Relaxed surfaces of Pd3Te4 (C2/m)

Miller indices refer to the conventional cell with roughly a = 13.2 Å, b = 4.2 Å, c = 7.0 Å, beta = 121.5°. A slab's termination, or an adsorbate's site, needn't be the most stable one. Unless it was free, the lattice is the bulk crystal's, which may come from another functional.

A (100) slab (6 Pd and 8 Te atoms), relaxed in RPBE:
14
Lattice="4.2535 0 0 0 7.1053 0 0 0 25.4649" pbc="T T F"
Te 2.127 1.264 8.459
Te 0 4.817 8.459
Pd 0 0.111 9.765
Pd 2.127 3.665 9.765
Te 0 2.494 11.214
Te 2.127 6.047 11.213
Pd 0 0.1 12.733
Pd 2.127 3.651 12.732
Te 2.127 1.258 14.251
Te 0 4.81 14.252
Pd 0 0.086 15.7
Pd 2.127 3.64 15.7
Te 0 2.487 17.006
Te 2.127 6.04 17.006

A (100) slab with C added as an adsorbate (1 C, 12 Pd and 16 Te atoms), relaxed in RPBE with the first 20 atoms held:
29
Lattice="4.2535 7.1053 0 -4.2535 7.1053 0 0 0 25.4649" pbc="T T F"
Te 0 4.817 7.209
Te -2.127 8.369 7.209
Te 2.127 8.369 7.209
Te 0 11.922 7.209
Pd 0 0.111 8.515
Pd -2.127 3.665 8.515
Pd 2.127 3.665 8.515
Pd 0 7.217 8.515
Te 0 2.494 9.964
Te -2.127 6.047 9.963
Te 2.127 6.047 9.963
Te 0 9.599 9.964
Pd 0 0.1 11.483
Pd -2.127 3.651 11.482
Pd 2.127 3.651 11.482
Pd 0 7.205 11.483
Te 0 4.81 13.002
Te -2.127 8.363 13.001
Te 2.127 8.363 13.001
Te 0 11.915 13.002
Pd 2.135 3.635 14.38
Pd -2.198 3.679 14.429
Pd 0.067 0.182 14.487
Pd -0.061 7.139 14.488
Te -0.001 9.573 15.738
Te -2.169 6.014 15.784
C 3.061 7.028 16.013
Te 1.563 5.575 16.128
Te 2.925 8.686 17.168

A (100) slab (12 Pd and 16 Te atoms), relaxed in RPBE with the first 20 atoms held:
28
Lattice="4.2535 7.1053 0 -4.2535 7.1053 0 0 0 25.4649" pbc="T T F"
Te 0 4.817 7.209
Te -2.127 8.369 7.209
Te 2.127 8.369 7.209
Te 0 11.922 7.209
Pd 0 0.111 8.515
Pd -2.127 3.665 8.515
Pd 2.127 3.665 8.515
Pd 0 7.217 8.515
Te 0 2.494 9.964
Te -2.127 6.047 9.963
Te 2.127 6.047 9.963
Te 0 9.599 9.964
Pd 0 0.1 11.483
Pd -2.127 3.651 11.482
Pd 2.127 3.651 11.482
Pd 0 7.205 11.483
Te 0 4.81 13.002
Te -2.127 8.363 13.001
Te 2.127 8.363 13.001
Te 0 11.915 13.002
Pd -0.001 0.088 14.452
Pd -2.122 3.641 14.453
Pd 2.129 3.643 14.452
Pd -0.002 7.196 14.452
Te 0.005 2.487 15.759
Te -2.13 6.041 15.759
Te 2.122 6.043 15.76
Te 0.002 9.597 15.758

A (100) slab with H added as an adsorbate (1 H, 12 Pd and 16 Te atoms), relaxed in r2SCAN with the first 20 atoms held:
29
Lattice="4.1774 7.005 0 -4.1774 7.005 0 0 0 25.3827" pbc="T T F"
Te 0 4.713 7.188
Te -2.089 8.217 7.188
Te 2.089 8.217 7.188
Te 0 11.718 7.188
Pd 0 0.07 8.506
Pd -2.089 3.574 8.506
Pd 2.089 3.574 8.506
Pd 0 7.075 8.506
Te 0 2.419 9.939
Te -2.089 5.922 9.936
Te 2.089 5.922 9.936
Te 0 9.424 9.939
Pd 0 0.066 11.442
Pd -2.089 3.568 11.441
Pd 2.089 3.568 11.441
Pd 0 7.07 11.442
Te 0 4.717 12.946
Te -2.089 8.22 12.944
Te 2.089 8.22 12.944
Te 0 11.722 12.946
Pd 2.119 3.59 14.341
Pd 4.117 7.015 14.419
Pd -0.009 7.068 14.377
Pd 2.011 10.551 14.413
H 0.968 2.973 15.565
Te -2.088 5.932 15.695
Te 2.032 5.874 15.715
Te -0.084 9.415 15.712
Te -0.54 2.121 16.035

A (100) slab with H added as an adsorbate (1 H, 12 Pd and 16 Te atoms), relaxed in r2SCAN with the first 20 atoms held:
29
Lattice="4.1774 7.005 0 -4.1774 7.005 0 0 0 25.3827" pbc="T T F"
Te 0 4.713 7.188
Te -2.089 8.217 7.188
Te 2.089 8.217 7.188
Te 0 11.718 7.188
Pd 0 0.07 8.506
Pd -2.089 3.574 8.506
Pd 2.089 3.574 8.506
Pd 0 7.075 8.506
Te 0 2.419 9.939
Te -2.089 5.922 9.936
Te 2.089 5.922 9.936
Te 0 9.424 9.939
Pd 0 0.066 11.442
Pd -2.089 3.568 11.441
Pd 2.089 3.568 11.441
Pd 0 7.07 11.442
Te 0 4.717 12.946
Te -2.089 8.22 12.944
Te 2.089 8.22 12.944
Te 0 11.722 12.946
Pd 0.013 0.075 14.278
Pd 2.017 3.518 14.425
Pd -2.11 3.557 14.383
Pd -0.099 7.044 14.418
Te -0.072 2.31 15.692
Te -2.232 5.923 15.696
Te -0.023 9.426 15.691
Te 1.765 5.771 15.95
H 0.642 5.095 17.021

A (100) slab with H added as an adsorbate (1 H, 12 Pd and 16 Te atoms), relaxed in r2SCAN with the first 20 atoms held:
29
Lattice="4.1774 7.005 0 -4.1774 7.005 0 0 0 25.3827" pbc="T T F"
Te 0 4.713 7.188
Te -2.089 8.217 7.188
Te 2.089 8.217 7.188
Te 0 11.718 7.188
Pd 0 0.07 8.506
Pd -2.089 3.574 8.506
Pd 2.089 3.574 8.506
Pd 0 7.075 8.506
Te 0 2.419 9.939
Te -2.089 5.922 9.936
Te 2.089 5.922 9.936
Te 0 9.424 9.939
Pd 0 0.066 11.442
Pd -2.089 3.568 11.441
Pd 2.089 3.568 11.441
Pd 0 7.07 11.442
Te 0 4.717 12.946
Te -2.089 8.22 12.944
Te 2.089 8.22 12.944
Te 0 11.722 12.946
Pd 0 0.009 14.407
Pd 0 7.066 14.407
Pd -2.019 10.581 14.409
Pd 2.019 10.581 14.409
Te 0 2.371 15.736
Te -2.085 5.917 15.718
Te 2.085 5.917 15.718
Te 0 9.413 15.736
H 0 2.014 17.396

A (100) slab (12 Pd and 16 Te atoms), relaxed in r2SCAN with the first 20 atoms held:
28
Lattice="4.1774 7.005 0 -4.1774 7.005 0 0 0 25.3827" pbc="T T F"
Te 0 4.713 7.188
Te -2.089 8.217 7.188
Te 2.089 8.217 7.188
Te 0 11.718 7.188
Pd 0 0.07 8.506
Pd -2.089 3.574 8.506
Pd 2.089 3.574 8.506
Pd 0 7.075 8.506
Te 0 2.419 9.939
Te -2.089 5.922 9.936
Te 2.089 5.922 9.936
Te 0 9.424 9.939
Pd 0 0.066 11.442
Pd -2.089 3.568 11.441
Pd 2.089 3.568 11.441
Pd 0 7.07 11.442
Te 0 4.717 12.946
Te -2.089 8.22 12.944
Te 2.089 8.22 12.944
Te 0 11.722 12.946
Pd 0.002 0.061 14.38
Pd -2.095 3.567 14.38
Pd 2.08 3.565 14.378
Pd 0.005 7.07 14.38
Te -0.009 2.423 15.697
Te -2.082 5.931 15.698
Te 2.094 5.926 15.698
Te -0.007 9.434 15.697

A (100) slab with CO added as an adsorbate (1 C, 1 O, 12 Pd and 16 Te atoms), relaxed in r2SCAN with the first 20 atoms held:
30
Lattice="4.1774 7.005 0 -4.1774 7.005 0 0 0 25.3827" pbc="T T F"
Te 0 4.713 7.188
Te -2.089 8.217 7.188
Te 2.089 8.217 7.188
Te 0 11.718 7.188
Pd 0 0.07 8.506
Pd -2.089 3.574 8.506
Pd 2.089 3.574 8.506
Pd 0 7.075 8.506
Te 0 2.419 9.939
Te -2.089 5.922 9.936
Te 2.089 5.922 9.936
Te 0 9.424 9.939
Pd 0 0.066 11.442
Pd -2.089 3.568 11.441
Pd 2.089 3.568 11.441
Pd 0 7.07 11.442
Te 0 4.717 12.946
Te -2.089 8.22 12.944
Te 2.089 8.22 12.944
Te 0 11.722 12.946
Pd -0.001 0.064 14.377
Pd -2.088 3.566 14.384
Pd 2.09 3.565 14.38
Pd -0.001 7.071 14.38
Te 0.002 2.424 15.696
Te -2.09 5.932 15.695
Te 2.088 5.928 15.697
Te 0.001 9.431 15.7
C -1.066 4.204 18.969
O -0.158 4.747 19.357

A (100) slab (12 Pd and 16 Te atoms), relaxed in HSE06+D4 with the first 20 atoms held:
28
Lattice="4.1774 7.005 0 -4.1774 7.005 0 0 0 25.3827" pbc="T T F"
Te 0 4.713 7.188
Te -2.089 8.217 7.188
Te 2.089 8.217 7.188
Te 0 11.718 7.188
Pd 0 0.07 8.506
Pd -2.089 3.574 8.506
Pd 2.089 3.574 8.506
Pd 0 7.075 8.506
Te 0 2.419 9.939
Te -2.089 5.922 9.936
Te 2.089 5.922 9.936
Te 0 9.424 9.939
Pd 0 0.066 11.442
Pd -2.089 3.568 11.441
Pd 2.089 3.568 11.441
Pd 0 7.07 11.442
Te 0 4.717 12.946
Te -2.089 8.22 12.944
Te 2.089 8.22 12.944
Te 0 11.722 12.946
Pd 0 0.054 14.31
Pd -2.089 3.557 14.311
Pd 2.089 3.557 14.311
Pd 0 7.059 14.31
Te 0 2.417 15.576
Te -2.089 5.92 15.576
Te 2.089 5.92 15.576
Te 0 9.422 15.576

A (100) slab with H added as an adsorbate (1 H, 12 Pd and 16 Te atoms), relaxed in HSE06+D4 with the first 20 atoms held:
29
Lattice="4.1774 7.005 0 -4.1774 7.005 0 0 0 25.3827" pbc="T T F"
Te 0 4.713 7.188
Te -2.089 8.217 7.188
Te 2.089 8.217 7.188
Te 0 11.718 7.188
Pd 0 0.07 8.506
Pd -2.089 3.574 8.506
Pd 2.089 3.574 8.506
Pd 0 7.075 8.506
Te 0 2.419 9.939
Te -2.089 5.922 9.936
Te 2.089 5.922 9.936
Te 0 9.424 9.939
Pd 0 0.066 11.442
Pd -2.089 3.568 11.441
Pd 2.089 3.568 11.441
Pd 0 7.07 11.442
Te 0 4.717 12.946
Te -2.089 8.22 12.944
Te 2.089 8.22 12.944
Te 0 11.722 12.946
Pd 4.137 7.048 14.234
Pd 2.016 3.515 14.347
Pd -2.1 3.561 14.311
Pd -0.099 7.037 14.34
Te -0.012 9.426 15.543
Te -0.063 2.3 15.568
Te -2.241 5.935 15.577
Te 1.72 5.741 15.841
H 0.567 5.046 16.87

A (100) slab with H added as an adsorbate (1 H, 12 Pd and 16 Te atoms), relaxed in HSE06+D4 with the first 20 atoms held:
29
Lattice="4.1774 7.005 0 -4.1774 7.005 0 0 0 25.3827" pbc="T T F"
Te 0 4.713 7.188
Te -2.089 8.217 7.188
Te 2.089 8.217 7.188
Te 0 11.718 7.188
Pd 0 0.07 8.506
Pd -2.089 3.574 8.506
Pd 2.089 3.574 8.506
Pd 0 7.075 8.506
Te 0 2.419 9.939
Te -2.089 5.922 9.936
Te 2.089 5.922 9.936
Te 0 9.424 9.939
Pd 0 0.066 11.442
Pd -2.089 3.568 11.441
Pd 2.089 3.568 11.441
Pd 0 7.07 11.442
Te 0 4.717 12.946
Te -2.089 8.22 12.944
Te 2.089 8.22 12.944
Te 0 11.722 12.946
Pd 2.08 3.568 14.279
Pd 4.116 7.005 14.348
Pd 0 7.072 14.3
Pd 2.01 10.55 14.337
H 0.915 2.944 15.495
Te -2.066 5.939 15.557
Te 2.03 5.858 15.593
Te -0.096 9.426 15.587
Te -0.587 2.087 15.922

A (100) slab with CO added as an adsorbate (1 C, 1 O, 12 Pd and 16 Te atoms), relaxed in HSE06+D4 with the first 20 atoms held:
30
Lattice="4.1774 7.005 0 -4.1774 7.005 0 0 0 25.3827" pbc="T T F"
Te 0 4.713 7.188
Te -2.089 8.217 7.188
Te 2.089 8.217 7.188
Te 0 11.718 7.188
Pd 0 0.07 8.506
Pd -2.089 3.574 8.506
Pd 2.089 3.574 8.506
Pd 0 7.075 8.506
Te 0 2.419 9.939
Te -2.089 5.922 9.936
Te 2.089 5.922 9.936
Te 0 9.424 9.939
Pd 0 0.066 11.442
Pd -2.089 3.568 11.441
Pd 2.089 3.568 11.441
Pd 0 7.07 11.442
Te 0 4.717 12.946
Te -2.089 8.22 12.944
Te 2.089 8.22 12.944
Te 0 11.722 12.946
Pd -0.004 0.048 14.303
Pd 2.091 3.55 14.308
Pd -2.087 3.552 14.311
Pd -0.002 7.056 14.307
Te 0.004 2.407 15.571
Te -2.094 5.921 15.57
Te 2.086 5.914 15.576
Te 0.003 9.418 15.579
C -1.099 4.171 18.573
O -0.217 4.676 19.05

A (100) slab (6 Pd and 8 Te atoms), relaxed in r2SCAN:
14
Lattice="4.1774 0 0 0 7.005 0 0 0 25.3827" pbc="T T F"
Te 2.089 1.212 8.438
Te 0 4.713 8.438
Pd 0 0.07 9.756
Pd 2.089 3.574 9.756
Te 0 2.419 11.189
Te 2.089 5.922 11.186
Pd 0 0.066 12.692
Pd 2.089 3.568 12.691
Te 2.089 1.215 14.194
Te 0 4.717 14.196
Pd 0 0.06 15.626
Pd 2.089 3.563 15.627
Te 0 2.421 16.944
Te 2.089 5.925 16.945

A (100) slab with Pd2Te4 beyond the crystal's formula (5 Pd and 8 Te atoms), relaxed in r2SCAN:
13
Lattice="4.1774 0 0 0 7.005 0 0 0 22.9227" pbc="T T F"
Te 0 2.374 7.241
Te 2.089 5.903 7.34
Pd 2.089 3.478 8.576
Pd 0 0.07 8.678
Te 2.089 1.152 10.03
Te 0 4.67 9.953
Pd 2.089 3.546 11.461
Te 2.089 5.94 12.893
Te 0 2.422 12.969
Pd 0 0.017 14.245
Pd 2.089 3.615 14.346
Te 2.089 1.189 15.583
Te 0 4.718 15.682

A (100) slab with PdTe2 beyond the crystal's formula (16 Pd and 22 Te atoms), relaxed in r2SCAN:
38
Lattice="7.005 0 0 0 8.3548 0 0 0 28.5758" pbc="T T F"
Te 2.463 0.047 7.294
Te 5.936 2.148 7.32
Te 5.928 6.326 7.332
Pd 3.597 2.067 8.593
Pd 0.091 4.242 8.594
Pd 3.588 6.389 8.607
Pd 0.095 0.055 8.665
Te 1.249 2.197 9.812
Te 4.621 4.225 9.841
Te 1.256 6.272 9.846
Te 4.841 0.06 10.259
Pd 3.455 2.158 11.459
Pd 3.517 6.285 11.478
Te 5.907 2.035 12.747
Te 2.411 4.204 12.901
Te 5.906 6.276 12.878
Te 2.401 0.01 13.014
Pd 6.963 0.015 14.225
Pd 6.972 4.14 14.154
Pd 3.675 2.074 14.351
Pd 3.667 6.303 14.421
Te 1.233 2.079 15.562
Te 4.732 4.167 15.698
Te 1.222 6.24 15.675
Te 4.731 0.054 15.829
Pd 0.116 4.158 17.097
Pd 0.179 8.285 17.117
Te 5.797 2.028 18.317
Te 2.378 4.172 18.729
Te 6.018 6.218 18.734
Te 2.385 8.247 18.764
Pd 3.539 2.033 19.911
Pd 0.036 0.022 19.983
Pd 0.046 4.055 19.968
Pd 3.542 6.201 19.982
Te 4.711 4.117 21.244
Te 1.171 2.042 21.282
Te 4.703 8.295 21.256
